Crystal record: Sr2Sc2CAs2 (P-6m2)

The formula and the starting structure were drawn at random, so another structure may well be more stable.

Structure relaxed by PBEsol in the program VASP. Also run on that structure: r2SCAN (VASP). Relaxed separately: the machine-learned potential SevenNet-l3i5.

Computing times, on virtual CPUs of a shared server
Method | k-points | One run
PBEsol (VASP) | 10×10×3 | 94 s on 2 CPUs
r2SCAN (VASP) | 10×10×3 | 6.3 min on 1 CPU
SevenNet-l3i5 | n/a | under 1 s on 1 CPU
One run is the wall time to compute the 7-atom cell from scratch, at fixed geometry with those k-points, plus any analysis of its bands, orbitals and charges, which differs between methods.

The density of states is a broadened average over interpolated bands, and can be 20% or more from the value at the Fermi level itself. The orbitals' densities at the program's own Fermi level add up to more than the PBEsol density of states. Two such values in three are over 10% too low, and some by half. The formation energy's elemental references include diamond-cubic C.

The crystal is hexagonal, P-6m2 (No. 187), with a = 4.011 Å, c = 12.471 Å. Its sites are C 1e (2/3, 1/3, 0); Sc 1f (2/3, 1/3, 1/2), 1c (1/3, 2/3, 0); As 2h (1/3, 2/3, 0.3759); Sr 2i (2/3, 1/3, 0.2207).

At 0 K, SevenNet-l3i5 finds no imaginary vibration in a supercell of 28 atoms.

Property | PBEsol | SevenNet-l3i5 | r2SCAN
Formation energy (eV/atom) | −0.456 | −0.554 | n/a
Volume per atom (Å³) | 24.83 | 24.97 | n/a
Bulk modulus (GPa) | n/a | 62 | n/a
Density of states at E_F (states/eV per atom) | 0.21 | n/a | 0.12

It has no band gap in PBEsol.